Relaxed crystal structures

Mg3SeS2 (Cc), relaxed in HSE06:
{"group": "Cc", "cell": {"a": 7.049, "b": 12.215, "c": 7.043, "beta": 109.3}, "sites": [["Mg", "4a", 0, 0.0828, 0], ["Mg", "4a", 0.0157, 0.2434, 0.501], ["Mg", "4a", 0.0185, 0.4103, 0.0133], ["Se", "4a", 0.3859, 0.085, 0.1288], ["S", "4a", 0.3858, 0.2524, 0.6303], ["S", "4a", 0.3866, 0.4172, 0.13]]}

CaMgS2 (R-3m), relaxed in HSE06:
{"group": "R-3m", "cell": {"a": 3.856, "c": 18.871}, "sites": [["Ca", "3a", 0, 0, 0], ["Mg", "3b", 0, 0, 0.5], ["S", "6c", 0, 0, 0.2429]]}

Mg3Ga2S6 (R3), relaxed in HSE06:
{"group": "R3", "cell": {"a": 6.863, "c": 18.787}, "sites": [["Mg", "9b", 0.005, 0.3168, 0], ["Ga", "3a", 0, 0, 0.1694], ["Ga", "3a", 0, 0, 0.5062], ["S", "3a", 0, 0, 0.2915], ["S", "3a", 0, 0, 0.6289], ["S", "3a", 0, 0, 0.9515], ["S", "9b", 0.0375, 0.3353, 0.1313]]}
